Relaxed structures from a DFT study of these cases:
- (1,3-cyclohexadiene)(p-cymene)ruthenium adsorbed on a full inhibitor layer of acetylacetone (enol) (bound by Hacac → C5H7O2* + ½ H2; 2.5 per nm²) on bare Ru(0001)
- the reaction Ru(cymene)(chd) → C16H21Ru* + H* (by C-H scission; Ru(cymene)(chd) = (1,3-cyclohexadiene)(p-cymene)ruthenium) at a full inhibitor layer of acetylacetone (enol) (bound by Hacac → C5H7O2* + ½ H2; 2.5 per nm²) on bare Ru(0001)
- the reaction [C5H7O2]* + Ru(cymene)(chd) → [C5H7O2]Ru(cymene)* + chd (Ru(cymene)(chd) = (1,3-cyclohexadiene)(p-cymene)ruthenium) at a full inhibitor layer of acetylacetone (enol) (bound by Hacac → C5H7O2* + ½ H2; 2.5 per nm²) on bare Ru(0001)
- the reaction Ru(cymene)(chd) → Ru(cymene)* + chd* (Ru(cymene)(chd) = (1,3-cyclohexadiene)(p-cymene)ruthenium) at a full inhibitor layer of acetylacetone (enol) (bound by Hacac → C5H7O2* + ½ H2; 2.5 per nm²) on bare Ru(0001)
- (1,3-cyclohexadiene)(p-cymene)ruthenium adsorbed on a full inhibitor layer of acetylacetone (enol) (bound by Hacac → C5H7O2* + ½ H2; 2.5 per nm²), less one molecule per cell, on bare Ru(0001)
- the reaction Ru(cymene)(chd) → C16H21Ru* + H* (by C-H scission; Ru(cymene)(chd) = (1,3-cyclohexadiene)(p-cymene)ruthenium) at a full inhibitor layer of acetylacetone (enol) (bound by Hacac → C5H7O2* + ½ H2; 2.5 per nm²), less one molecule per cell, on bare Ru(0001)
- the reaction [C5H7O2]* + Ru(cymene)(chd) → [C5H7O2]Ru(cymene)* + chd (Ru(cymene)(chd) = (1,3-cyclohexadiene)(p-cymene)ruthenium) at a full inhibitor layer of acetylacetone (enol) (bound by Hacac → C5H7O2* + ½ H2; 2.5 per nm²), less one molecule per cell, on bare Ru(0001)

They can include metastable forms and reference structures, such as a clean host or a free molecule. Learned potentials proposed many of the starting structures, and made any amorphous part.

A slab (C30H42O8Ru101, net moment 1 μB), relaxed in r2SCAN+rVV10 with the first 50 atoms held:
181
Lattice="13.485 0 0 -6.7425 11.6784 0 0 0 27.5" pbc="T T F"
Ru 0 1.557 6
Ru 2.697 1.557 6
Ru 5.394 1.557 6
Ru 8.091 1.557 6
Ru 10.788 1.557 6
Ru -1.349 3.893 6
Ru 1.348 3.893 6
Ru 4.045 3.893 6
Ru 6.742 3.893 6
Ru 9.439 3.893 6
Ru -2.697 6.229 6
Ru 0 6.229 6
Ru 2.697 6.229 6
Ru 5.394 6.229 6
Ru 8.091 6.229 6
Ru -4.046 8.564 6
Ru -1.349 8.564 6
Ru 1.348 8.564 6
Ru 4.045 8.564 6
Ru 6.742 8.564 6
Ru -5.394 10.9 6
Ru -2.697 10.9 6
Ru 0 10.9 6
Ru 2.697 10.9 6
Ru 5.394 10.9 6
Ru 1.348 0.779 8.126
Ru 4.045 0.779 8.126
Ru 6.742 0.779 8.126
Ru 9.439 0.779 8.126
Ru 12.136 0.779 8.126
Ru 0 3.114 8.126
Ru 2.697 3.114 8.126
Ru 5.394 3.114 8.126
Ru 8.091 3.114 8.126
Ru 10.788 3.114 8.126
Ru -1.349 5.45 8.126
Ru 1.348 5.45 8.126
Ru 4.045 5.45 8.126
Ru 6.742 5.45 8.126
Ru 9.439 5.45 8.126
Ru -2.697 7.786 8.126
Ru 0 7.786 8.126
Ru 2.697 7.786 8.126
Ru 5.394 7.786 8.126
Ru 8.091 7.786 8.126
Ru -4.046 10.121 8.126
Ru -1.349 10.121 8.126
Ru 1.348 10.121 8.126
Ru 4.045 10.121 8.126
Ru 6.742 10.121 8.126
Ru 2.683 1.558 10.239
Ru 5.398 1.561 10.239
Ru 4.031 3.901 10.249
Ru 2.709 6.217 10.244
Ru 5.397 6.23 10.239
Ru -1.35 8.566 10.247
Ru 1.347 8.573 10.243
Ru -2.702 10.89 10.241
Ru 0.012 10.911 10.237
Ru 2.712 10.905 10.226
Ru 5.378 10.902 10.248
Ru 0.001 1.556 10.251
Ru 8.102 1.551 10.262
Ru 10.785 1.552 10.25
Ru -1.341 3.893 10.252
Ru 1.359 3.899 10.254
Ru 6.75 3.897 10.257
Ru 9.441 3.899 10.255
Ru -2.709 6.23 10.254
Ru 0.014 6.216 10.263
Ru 8.093 6.242 10.258
Ru -4.054 8.553 10.26
Ru 4.046 8.56 10.272
Ru 6.742 8.559 10.275
Ru -5.4 10.901 10.254
Ru 5.413 3.119 12.246
Ru 1.303 0.781 12.328
Ru 4.037 0.79 12.277
Ru 6.701 0.781 12.286
Ru 12.142 0.765 12.281
Ru 2.729 3.045 12.337
Ru -0.012 3.103 12.276
Ru 8.093 3.113 12.318
Ru 10.843 3.104 12.275
Ru -1.325 5.434 12.273
Ru 6.754 5.434 12.279
Ru -2.65 7.778 12.301
Ru -0.011 7.786 12.251
Ru 2.667 7.817 12.278
Ru 5.37 7.792 12.34
Ru -4.026 10.119 12.292
Ru -1.35 10.13 12.256
Ru 1.302 10.099 12.32
Ru 4.071 10.128 12.294
Ru 6.678 10.137 12.278
Ru 9.484 5.422 12.351
Ru 1.316 5.462 12.408
Ru 9.49 0.814 12.465
Ru 4.104 5.394 12.457
Ru 8.061 7.849 12.459
H 3.982 0.794 14.13
C 3.574 1.887 14.186
O 6.742 0.655 14.4
H 6.906 5.068 14.431
C 4.846 5.846 14.437
C 2.319 6.137 14.448
O -2.743 7.704 14.424
C 8.21 8.971 14.417
C 1.015 11.47 14.438
C 9.099 0.325 14.548
O 1.405 0.974 14.462
C 9.377 1.725 14.457
O 8.278 2.63 14.517
C 3.509 5.334 14.542
C 9.82 5.508 14.519
C -3.826 6.926 14.473
O 5.069 7.234 14.537
O 2.529 7.518 14.465
O -4.113 9.777 14.468
C 0.76 10.066 14.455
H 7.477 2.007 14.575
C 0.994 5.677 14.595
H 3.519 7.644 14.599
C 8.364 7.561 14.577
H -3.358 9.09 14.553
H 4.337 2.44 14.736
H 11.023 3.142 14.666
H -0.269 9.797 14.709
H 7.003 10.729 14.742
H -2.665 5.209 14.826
C 2.328 1.783 14.898
H 3.365 4.331 14.913
H 0.248 6.412 14.887
H 6.1 9.277 14.878
H 1.508 9.426 14.91
H 3.125 11.347 14.942
H 0.858 4.682 15.007
H 9.028 4.926 14.982
C 5.969 5.037 15.023
H 7.551 7.012 15.036
H 5.703 3.982 15.112
C 7.106 9.709 15.124
H 11.348 1.51 15.23
C 10.575 2.273 15.166
H 0.284 1.142 15.566
H 6.228 5.432 16.013
C 2.093 2.472 16.133
H 10.291 2.591 16.178
H 7.349 9.8 16.189
Ru 5.372 8.234 16.345
O -0.04 1.511 16.447
H 2.87 3.103 16.54
C 0.942 2.317 16.85
H 2.287 10.286 16.955
H 8.241 6.284 17.173
H 2.572 7.807 17.161
H 3.638 11.37 17.324
H 4.108 5.879 17.479
C 3.573 7.981 17.54
C 4.458 6.877 17.729
C 3.098 10.482 17.656
C 4.013 9.306 17.785
H -0.229 3.648 18.009
H 6.233 4.986 18.026
C 0.655 3.015 18.129
C 8.108 5.998 18.218
C 5.787 7.039 18.222
C 5.373 9.475 18.157
H 5.771 10.482 18.229
H 1.494 3.633 18.441
H 8.634 5.056 18.382
C 6.239 8.37 18.379
C 6.633 5.843 18.58
H 7.273 8.561 18.639
H 2.651 10.71 18.629
H 8.593 6.754 18.84
H 0.426 2.29 18.914
C 6.466 5.541 20.075
H 7.021 4.641 20.347
H 5.417 5.392 20.336
H 6.848 6.371 20.675

A slab (C31H43O6Ru101), relaxed in r2SCAN+rVV10 with the first 50 atoms held:
181
Lattice="13.485 0 0 -6.7425 11.6784 0 0 0 27.5" pbc="T T F"
Ru 0 1.557 6
Ru 2.697 1.557 6
Ru 5.394 1.557 6
Ru 8.091 1.557 6
Ru 10.788 1.557 6
Ru -1.349 3.893 6
Ru 1.348 3.893 6
Ru 4.045 3.893 6
Ru 6.742 3.893 6
Ru 9.439 3.893 6
Ru -2.697 6.229 6
Ru 0 6.229 6
Ru 2.697 6.229 6
Ru 5.394 6.229 6
Ru 8.091 6.229 6
Ru -4.046 8.564 6
Ru -1.349 8.564 6
Ru 1.348 8.564 6
Ru 4.045 8.564 6
Ru 6.742 8.564 6
Ru -5.394 10.9 6
Ru -2.697 10.9 6
Ru 0 10.9 6
Ru 2.697 10.9 6
Ru 5.394 10.9 6
Ru 1.348 0.779 8.126
Ru 4.045 0.779 8.126
Ru 6.742 0.779 8.126
Ru 9.439 0.779 8.126
Ru 12.136 0.779 8.126
Ru 0 3.114 8.126
Ru 2.697 3.114 8.126
Ru 5.394 3.114 8.126
Ru 8.091 3.114 8.126
Ru 10.788 3.114 8.126
Ru -1.349 5.45 8.126
Ru 1.348 5.45 8.126
Ru 4.045 5.45 8.126
Ru 6.742 5.45 8.126
Ru 9.439 5.45 8.126
Ru -2.697 7.786 8.126
Ru 0 7.786 8.126
Ru 2.697 7.786 8.126
Ru 5.394 7.786 8.126
Ru 8.091 7.786 8.126
Ru -4.046 10.121 8.126
Ru -1.349 10.121 8.126
Ru 1.348 10.121 8.126
Ru 4.045 10.121 8.126
Ru 6.742 10.121 8.126
Ru 2.692 1.555 10.249
Ru -1.344 3.893 10.247
Ru 1.354 3.897 10.24
Ru 4.043 3.896 10.242
Ru -2.709 6.229 10.25
Ru 2.706 6.22 10.247
Ru 5.396 6.226 10.239
Ru -1.353 8.57 10.247
Ru 1.351 8.573 10.248
Ru -2.704 10.904 10.249
Ru 0.011 10.912 10.243
Ru 2.713 10.905 10.227
Ru 0.003 1.554 10.252
Ru 5.391 1.561 10.251
Ru 8.099 1.551 10.261
Ru 10.787 1.553 10.252
Ru 6.748 3.894 10.251
Ru 9.439 3.898 10.256
Ru 0.009 6.218 10.259
Ru 8.09 6.241 10.263
Ru -4.054 8.56 10.257
Ru 4.044 8.558 10.274
Ru 6.743 8.567 10.279
Ru -5.399 10.9 10.25
Ru 5.383 10.904 10.259
Ru 1.333 0.803 12.288
Ru 4.016 0.811 12.286
Ru 6.694 0.779 12.295
Ru 12.17 0.773 12.291
Ru 0.014 3.086 12.284
Ru 2.703 3.074 12.279
Ru 5.373 3.095 12.268
Ru 8.09 3.109 12.32
Ru 10.84 3.106 12.278
Ru -1.333 5.433 12.271
Ru 6.746 5.423 12.281
Ru 9.477 5.424 12.35
Ru -2.657 7.781 12.293
Ru -0.013 7.79 12.254
Ru 2.674 7.806 12.303
Ru 5.377 7.773 12.328
Ru -1.356 10.138 12.261
Ru 1.31 10.102 12.318
Ru 4.07 10.13 12.291
Ru -4.034 10.151 12.312
Ru 6.695 10.157 12.309
Ru 4.085 5.375 12.436
Ru 1.3 5.457 12.367
Ru 8.064 7.824 12.423
Ru 9.501 0.805 12.464
O 6.795 0.651 14.395
C 4.811 5.815 14.431
O 2.58 7.557 14.402
O -2.761 7.719 14.401
C 1.071 11.47 14.442
C 9.41 1.737 14.459
O 8.306 2.634 14.509
H 6.872 5.074 14.503
C 3.462 5.351 14.526
C 9.789 5.534 14.513
C 0.985 5.776 14.544
C 2.322 6.247 14.452
C -3.851 6.953 14.46
O 5.053 7.214 14.522
C 8.202 9.007 14.474
O -4.129 9.792 14.468
C 0.821 10.066 14.457
C 9.149 0.336 14.566
H 7.507 2.009 14.585
H 11.048 3.175 14.615
H 4.113 7.599 14.595
C 8.345 7.599 14.579
H -3.368 9.114 14.555
H 6.767 10.642 14.577
H -0.206 9.79 14.706
H -2.699 5.238 14.833
H 0.242 6.526 14.812
H 3.669 1.3 14.894
H 3.293 4.355 14.924
H 1.569 9.417 14.9
H 0.826 4.803 14.996
H 8.995 4.961 14.984
H 7.526 7.047 15.019
H 3.172 11.372 14.989
C 10.613 2.314 15.143
H 5.636 3.958 15.087
C 5.913 5.015 15.053
C 7.064 9.728 15.122
H 11.397 1.561 15.223
H 6.202 9.078 15.236
H 1.674 2.696 15.284
H 0.479 1.427 15.395
C 3.478 0.802 15.847
H -1.402 11.397 15.81
C 1.226 1.981 15.979
H 10.327 2.664 16.143
H 6.11 5.368 16.073
H 7.411 10.075 16.105
H -1.637 8.648 16.441
C -2.323 11.556 16.356
C 2.262 1.059 16.538
H 0.706 2.527 16.769
H 6.343 2.959 17.149
H 4.113 4.256 17.244
C -1.646 8.621 17.532
C -2.508 10.951 17.621
C 2.078 0.436 17.796
H -2.608 8.205 17.846
H -0.484 10.402 17.773
Ru 4.028 1.48 17.869
H -0.859 7.938 17.862
C 5.646 2.853 17.974
C 4.413 3.567 18.028
C -1.441 10.012 18.14
C -3.701 11.231 18.348
H 1.197 0.685 18.379
H 6.637 1.205 18.925
C 5.802 1.896 19.03
C 3.562 3.183 19.115
H 2.543 3.565 19.078
H -3.867 10.799 19.324
C -1.374 9.934 19.66
H -0.493 9.368 19.967
H -2.246 9.419 20.07
H -1.321 10.928 20.105
C 5.479 2.299 20.457
C 4.128 3.024 20.511
H 6.281 2.937 20.852
H 4.23 4.007 20.991
H 5.461 1.409 21.09
H 3.416 2.46 21.119

A slab (C31H43O6Ru101), relaxed in r2SCAN+rVV10 with the first 50 atoms held:
181
Lattice="13.485 0 0 -6.7425 11.6784 0 0 0 27.5" pbc="T T F"
Ru 0 1.557 6
Ru 2.697 1.557 6
Ru 5.394 1.557 6
Ru 8.091 1.557 6
Ru 10.788 1.557 6
Ru -1.349 3.893 6
Ru 1.348 3.893 6
Ru 4.045 3.893 6
Ru 6.742 3.893 6
Ru 9.439 3.893 6
Ru -2.697 6.229 6
Ru 0 6.229 6
Ru 2.697 6.229 6
Ru 5.394 6.229 6
Ru 8.091 6.229 6
Ru -4.046 8.564 6
Ru -1.349 8.564 6
Ru 1.348 8.564 6
Ru 4.045 8.564 6
Ru 6.742 8.564 6
Ru -5.394 10.9 6
Ru -2.697 10.9 6
Ru 0 10.9 6
Ru 2.697 10.9 6
Ru 5.394 10.9 6
Ru 1.348 0.779 8.126
Ru 4.045 0.779 8.126
Ru 6.742 0.779 8.126
Ru 9.439 0.779 8.126
Ru 12.136 0.779 8.126
Ru 0 3.114 8.126
Ru 2.697 3.114 8.126
Ru 5.394 3.114 8.126
Ru 8.091 3.114 8.126
Ru 10.788 3.114 8.126
Ru -1.349 5.45 8.126
Ru 1.348 5.45 8.126
Ru 4.045 5.45 8.126
Ru 6.742 5.45 8.126
Ru 9.439 5.45 8.126
Ru -2.697 7.786 8.126
Ru 0 7.786 8.126
Ru 2.697 7.786 8.126
Ru 5.394 7.786 8.126
Ru 8.091 7.786 8.126
Ru -4.046 10.121 8.126
Ru -1.349 10.121 8.126
Ru 1.348 10.121 8.126
Ru 4.045 10.121 8.126
Ru 6.742 10.121 8.126
Ru -1.344 3.894 10.247
Ru 1.353 3.898 10.24
Ru 4.043 3.896 10.242
Ru 6.748 3.892 10.25
Ru -2.709 6.229 10.25
Ru 2.706 6.22 10.246
Ru 5.395 6.227 10.238
Ru -1.353 8.569 10.247
Ru 1.351 8.573 10.248
Ru -2.704 10.904 10.248
Ru 0.011 10.912 10.244
Ru 2.713 10.905 10.228
Ru 0.004 1.554 10.252
Ru 2.691 1.554 10.251
Ru 5.39 1.561 10.251
Ru 8.099 1.551 10.26
Ru 10.788 1.553 10.252
Ru 9.44 3.898 10.256
Ru 0.008 6.219 10.259
Ru 8.091 6.241 10.263
Ru -4.054 8.56 10.256
Ru 4.044 8.559 10.273
Ru 6.743 8.566 10.28
Ru -5.398 10.9 10.251
Ru 5.383 10.904 10.26
Ru 1.336 0.806 12.29
Ru 4.017 0.81 12.283
Ru 6.693 0.78 12.294
Ru 12.168 0.775 12.291
Ru 0.016 3.085 12.286
Ru 2.703 3.071 12.28
Ru 5.371 3.091 12.267
Ru 8.09 3.108 12.318
Ru 10.84 3.106 12.279
Ru -1.333 5.433 12.272
Ru 6.745 5.422 12.28
Ru -2.657 7.781 12.294
Ru -0.013 7.79 12.254
Ru 2.674 7.807 12.304
Ru 5.374 7.771 12.327
Ru -1.356 10.139 12.263
Ru 1.309 10.102 12.32
Ru 4.067 10.13 12.291
Ru -4.032 10.153 12.312
Ru 6.696 10.156 12.314
Ru 4.082 5.375 12.428
Ru 9.477 5.424 12.35
Ru 1.299 5.457 12.368
Ru 8.066 7.818 12.415
Ru 9.501 0.804 12.463
O 6.8 0.66 14.395
C 4.809 5.808 14.423
O 2.582 7.552 14.403
O -2.77 7.721 14.4
C 1.073 11.476 14.442
C 9.411 1.743 14.454
O 8.308 2.64 14.503
H 6.873 5.064 14.465
C 3.461 5.342 14.519
C 9.784 5.535 14.516
C 0.985 5.773 14.547
C 2.322 6.241 14.451
C -3.858 6.953 14.459
O 5.049 7.206 14.519
C 8.195 9.005 14.462
O -4.139 9.795 14.472
C 0.812 10.075 14.458
H 6.71 10.612 14.482
C 9.151 0.341 14.566
H 7.509 2.014 14.582
H 11.052 3.18 14.601
H 4.107 7.59 14.595
C 8.337 7.598 14.573
H -3.378 9.117 14.558
H -0.22 9.819 14.711
H -2.703 5.242 14.838
H 0.243 6.523 14.818
H 3.289 4.346 14.916
H 1.552 9.417 14.903
H 3.358 1.603 15.039
H 0.826 4.799 14.998
C 5.92 5.008 15.029
H 8.99 4.961 14.985
H 7.516 7.046 15.008
H 3.174 11.379 14.991
C 10.614 2.322 15.134
H 5.644 3.952 15.075
C 7.034 9.724 15.066
H 11.396 1.567 15.216
H 6.189 9.057 15.205
H 0.185 1.219 15.427
H 1.188 2.651 15.526
H 5.253 0.236 15.852
C 3.216 0.956 15.902
H 6.135 5.365 16.044
H 7.361 10.135 16.029
C 0.832 1.794 16.102
H 10.332 2.678 16.133
H -1.6 8.749 16.272
C 4.301 0.165 16.365
C 1.979 0.96 16.575
H 0.228 2.154 16.938
H 4.036 4.828 17.111
H 5.782 3.084 17.343
C -1.526 8.736 17.36
H -0.506 10.613 17.52
C -2.572 10.998 17.497
H -0.659 8.13 17.635
C 1.856 0.125 17.73
H -2.422 8.239 17.744
C -1.405 10.147 17.942
Ru 3.594 1.425 18.046
C 4.946 3.116 18.04
C 4.221 4.448 18.119
H 2.051 4.479 18.202
C -3.825 10.972 18.163
H 0.934 0.152 18.301
H 4.861 5.192 18.613
C 2.895 4.287 18.872
H -3.961 10.365 19.049
C 5.101 2.339 19.235
C 2.772 2.88 19.42
H 6.01 1.809 19.502
C -1.244 10.093 19.459
H 2.814 5.021 19.685
H -0.32 9.573 19.721
H 1.808 2.65 19.869
H -2.065 9.546 19.928
H -1.217 11.095 19.888
C 3.905 2.22 19.999
H 3.849 1.583 20.876

A slab (C31H43O6Ru101), relaxed in r2SCAN+rVV10 with the first 50 atoms held:
181
Lattice="13.485 0 0 -6.7425 11.6784 0 0 0 27.5" pbc="T T F"
Ru 0 1.557 6
Ru 2.697 1.557 6
Ru 5.394 1.557 6
Ru 8.091 1.557 6
Ru 10.788 1.557 6
Ru -1.349 3.893 6
Ru 1.348 3.893 6
Ru 4.045 3.893 6
Ru 6.742 3.893 6
Ru 9.439 3.893 6
Ru -2.697 6.229 6
Ru 0 6.229 6
Ru 2.697 6.229 6
Ru 5.394 6.229 6
Ru 8.091 6.229 6
Ru -4.046 8.564 6
Ru -1.349 8.564 6
Ru 1.348 8.564 6
Ru 4.045 8.564 6
Ru 6.742 8.564 6
Ru -5.394 10.9 6
Ru -2.697 10.9 6
Ru 0 10.9 6
Ru 2.697 10.9 6
Ru 5.394 10.9 6
Ru 1.348 0.779 8.126
Ru 4.045 0.779 8.126
Ru 6.742 0.779 8.126
Ru 9.439 0.779 8.126
Ru 12.136 0.779 8.126
Ru 0 3.114 8.126
Ru 2.697 3.114 8.126
Ru 5.394 3.114 8.126
Ru 8.091 3.114 8.126
Ru 10.788 3.114 8.126
Ru -1.349 5.45 8.126
Ru 1.348 5.45 8.126
Ru 4.045 5.45 8.126
Ru 6.742 5.45 8.126
Ru 9.439 5.45 8.126
Ru -2.697 7.786 8.126
Ru 0 7.786 8.126
Ru 2.697 7.786 8.126
Ru 5.394 7.786 8.126
Ru 8.091 7.786 8.126
Ru -4.046 10.121 8.126
Ru -1.349 10.121 8.126
Ru 1.348 10.121 8.126
Ru 4.045 10.121 8.126
Ru 6.742 10.121 8.126
Ru 5.401 1.565 10.245
Ru -1.348 3.897 10.245
Ru 1.362 3.893 10.237
Ru 4.04 3.892 10.242
Ru 2.709 6.216 10.242
Ru 5.393 6.223 10.235
Ru -4.047 8.561 10.244
Ru -1.346 8.57 10.247
Ru 1.347 8.57 10.239
Ru -2.708 10.889 10.249
Ru 0.01 10.911 10.236
Ru 2.712 10.906 10.225
Ru 5.385 10.9 10.239
Ru 0.013 1.539 10.263
Ru 2.675 1.563 10.251
Ru 8.101 1.551 10.26
Ru 10.785 1.556 10.254
Ru 6.746 3.89 10.251
Ru 9.441 3.9 10.26
Ru -2.701 6.227 10.255
Ru 0.005 6.22 10.251
Ru 8.098 6.23 10.256
Ru 4.04 8.558 10.254
Ru 6.742 8.566 10.274
Ru -5.395 10.907 10.261
Ru 4.061 0.784 12.276
Ru 6.714 0.776 12.292
Ru 12.125 0.752 12.303
Ru -0.023 3.132 12.288
Ru 2.701 3.074 12.326
Ru 5.409 3.109 12.262
Ru 8.078 3.115 12.32
Ru 10.828 3.122 12.276
Ru -1.327 5.434 12.273
Ru 6.737 5.419 12.269
Ru -2.649 7.797 12.297
Ru -0.021 7.786 12.25
Ru 2.664 7.803 12.289
Ru 5.351 7.763 12.301
Ru 8.067 7.765 12.328
Ru -4.037 10.132 12.311
Ru -1.349 10.115 12.256
Ru 1.325 10.098 12.307
Ru 4.044 10.133 12.273
Ru 9.468 5.447 12.358
Ru 1.304 5.45 12.358
Ru 6.705 10.12 12.358
Ru 1.389 0.788 12.492
Ru 9.504 0.821 12.46
Ru 4.093 5.373 12.455
H -0.108 1.521 13.343
H 5.972 10.357 13.999
C 2.48 1.808 14.093
H 4.241 0.352 14.171
O 6.826 0.614 14.403
C 4.827 5.916 14.437
C 2.332 6.249 14.446
C 9.378 7.1 14.446
O 2.549 7.569 14.395
C 7.998 9.22 14.378
C 1.138 11.479 14.443
C 9.411 1.797 14.453
O 8.279 2.655 14.514
H 6.909 5.262 14.523
C 3.501 5.396 14.54
C 1.012 5.739 14.541
C 9.602 5.695 14.539
O 4.998 7.328 14.488
H 4.026 7.664 14.546
C 8.124 7.787 14.482
O -2.955 7.865 14.486
O -4.369 9.988 14.485
C 0.958 10.069 14.458
C 9.195 0.391 14.569
H 7.501 2.005 14.581
H 10.967 3.32 14.617
H -3.262 8.815 14.62
C 3.641 1.135 14.723
H -0.045 9.735 14.712
H 0.25 6.466 14.811
C 6.715 9.859 14.774
H 3.357 4.401 14.941
H -2.896 5.457 14.929
H 7.275 7.263 14.888
H 1.748 9.464 14.888
H 0.603 2.587 14.98
H 0.892 4.762 14.995
H 8.813 5.092 14.974
H 3.24 11.453 14.992
C 10.592 2.423 15.135
C 5.975 5.229 15.108
H 11.417 1.712 15.192
C 1.616 2.255 15.195
H 5.101 2.602 15.203
H 5.759 4.179 15.272
H 6.058 9.145 15.27
H 6.881 10.723 15.436
Ru 1.989 0.219 15.474
C 4.486 1.867 15.733
H 10.295 2.739 16.143
H 6.18 5.707 16.075
H -1.338 10.419 16.148
H 5.193 1.165 16.179
H -1.251 7.919 16.188
C 2.125 2.143 16.506
C 3.573 2.501 16.79
H 3.676 3.594 16.809
H 0.222 8.627 16.852
C -0.852 8.516 17.01
C -1.512 9.888 17.097
H 1.426 2.356 17.313
H -3.216 7.712 17.276
C -3.014 9.839 17.281
C -3.727 8.663 17.36
H 5.637 10.531 17.448
C -3.727 11.068 17.396
H 3.582 0.271 17.643
C 8.364 8.658 17.578
C -5.128 11.061 17.626
H 7.848 7.706 17.66
C 7.657 9.826 17.732
H 3.857 2.176 17.795
H -0.996 7.958 17.94
H 1.131 0.263 18.033
H 5.756 8.843 17.968
H 0.246 10.779 17.987
C 6.199 9.834 18.077
C -0.824 10.709 18.194
H 5.531 0.048 18.268
H 6.049 10.157 19.112
H -0.954 10.228 19.167

A slab (C25H35O6Ru101), relaxed in r2SCAN+rVV10 with the first 50 atoms held:
167
Lattice="13.485 0 0 -6.7425 11.6784 0 0 0 27.5" pbc="T T F"
Ru 0 1.557 6
Ru 2.697 1.557 6
Ru 5.394 1.557 6
Ru 8.091 1.557 6
Ru 10.788 1.557 6
Ru -1.349 3.893 6
Ru 1.348 3.893 6
Ru 4.045 3.893 6
Ru 6.742 3.893 6
Ru 9.439 3.893 6
Ru -2.697 6.229 6
Ru 0 6.229 6
Ru 2.697 6.229 6
Ru 5.394 6.229 6
Ru 8.091 6.229 6
Ru -4.046 8.564 6
Ru -1.349 8.564 6
Ru 1.348 8.564 6
Ru 4.045 8.564 6
Ru 6.742 8.564 6
Ru -5.394 10.9 6
Ru -2.697 10.9 6
Ru 0 10.9 6
Ru 2.697 10.9 6
Ru 5.394 10.9 6
Ru 1.348 0.779 8.126
Ru 4.045 0.779 8.126
Ru 6.742 0.779 8.126
Ru 9.439 0.779 8.126
Ru 12.136 0.779 8.126
Ru 0 3.114 8.126
Ru 2.697 3.114 8.126
Ru 5.394 3.114 8.126
Ru 8.091 3.114 8.126
Ru 10.788 3.114 8.126
Ru -1.349 5.45 8.126
Ru 1.348 5.45 8.126
Ru 4.045 5.45 8.126
Ru 6.742 5.45 8.126
Ru 9.439 5.45 8.126
Ru -2.697 7.786 8.126
Ru 0 7.786 8.126
Ru 2.697 7.786 8.126
Ru 5.394 7.786 8.126
Ru 8.091 7.786 8.126
Ru -4.046 10.121 8.126
Ru -1.349 10.121 8.126
Ru 1.348 10.121 8.126
Ru 4.045 10.121 8.126
Ru 6.742 10.121 8.126
Ru -0.012 1.559 10.226
Ru 2.696 1.552 10.247
Ru 5.4 1.562 10.226
Ru 10.781 1.553 10.248
Ru -1.345 3.9 10.244
Ru 6.748 3.896 10.249
Ru 2.709 6.216 10.246
Ru 5.397 6.223 10.236
Ru -1.349 8.567 10.246
Ru 1.351 8.569 10.244
Ru 0.009 10.907 10.237
Ru 2.71 10.905 10.226
Ru 5.381 10.902 10.249
Ru 8.1 1.553 10.255
Ru 1.361 3.885 10.253
Ru 4.035 3.887 10.253
Ru 9.44 3.9 10.262
Ru -2.705 6.226 10.254
Ru 0.007 6.216 10.258
Ru 8.095 6.241 10.27
Ru -4.052 8.556 10.252
Ru 4.043 8.556 10.269
Ru 6.747 8.566 10.279
Ru -5.397 10.913 10.266
Ru -2.705 10.911 10.258
Ru 6.693 0.766 12.285
Ru 12.169 0.76 12.28
Ru 2.698 3.045 12.323
Ru 0.005 3.08 12.276
Ru 5.378 3.084 12.263
Ru 8.083 3.111 12.312
Ru 10.838 3.109 12.281
Ru -1.328 5.434 12.274
Ru 6.741 5.421 12.276
Ru -2.637 7.789 12.289
Ru -0.013 7.783 12.254
Ru 2.673 7.799 12.3
Ru 5.374 7.773 12.318
Ru -1.35 10.125 12.264
Ru 1.316 10.095 12.318
Ru 4.069 10.127 12.283
Ru 6.681 10.138 12.304
Ru 1.216 0.79 12.382
Ru 4.112 0.783 12.368
Ru 1.307 5.44 12.362
Ru 4.079 5.364 12.433
Ru 9.476 5.437 12.361
Ru 8.069 7.814 12.393
Ru -4.025 10.099 12.366
Ru 9.494 0.805 12.458
Ru 2.691 0.429 14.233
O 6.818 0.632 14.378
C 9.394 1.783 14.429
C 4.847 5.846 14.41
O 2.579 7.537 14.406
C 1.114 11.476 14.44
O 8.268 2.649 14.5
H 10.976 3.29 14.504
H 6.927 5.156 14.457
C 3.514 5.355 14.524
C 9.709 5.607 14.539
C 2.352 6.22 14.454
C -3.966 7.013 14.481
O 5.053 7.248 14.507
O -2.809 7.769 14.515
C 8.169 9.136 14.53
O -4.18 9.892 14.524
C 0.894 10.07 14.472
C 9.176 0.376 14.568
H 7.488 1.994 14.559
C 1.032 5.706 14.552
H 4.098 7.608 14.579
C 8.277 7.714 14.58
H -3.107 8.726 14.633
H -0.123 9.779 14.738
H 6.764 10.769 14.732
H 0.267 6.424 14.837
H 3.377 4.359 14.925
H -2.786 5.334 14.897
H 1.663 9.442 14.909
H 0.916 4.719 14.988
H 8.911 5.019 14.981
C 5.976 5.074 15.019
H 7.425 7.181 14.977
H 3.219 11.438 14.993
H 11.407 1.692 15.118
C 10.595 2.414 15.059
H 5.731 4.012 15.058
H 6.093 9.138 15.069
C 6.97 9.774 15.151
H 2.568 2.821 15.444
H 4.993 1.78 15.544
H 0.17 2.325 15.695
C 2.271 1.894 15.918
H 6.181 5.439 16.034
H 10.334 2.78 16.061
C 0.896 1.681 16.183
H 7.205 9.928 16.211
C 3.25 1.074 16.544
H -1.185 11.189 16.491
C 4.704 1.513 16.568
H 5.287 11.569 16.632
H 6.689 0.775 16.962
C 5.658 0.434 17.065
C 0.476 0.719 17.088
H 4.202 3.579 17.107
C 2.791 0.063 17.414
C 12.512 0.507 17.4
H 11.967 1.45 17.446
C 4.827 2.757 17.461
H 5.863 3.103 17.49
C -5.291 11.588 17.699
H -3.231 11.1 17.905
H 5.489 0.214 18.122
H -5.605 10.83 18.409
H 5.646 11.67 18.354
H 4.518 2.516 18.482
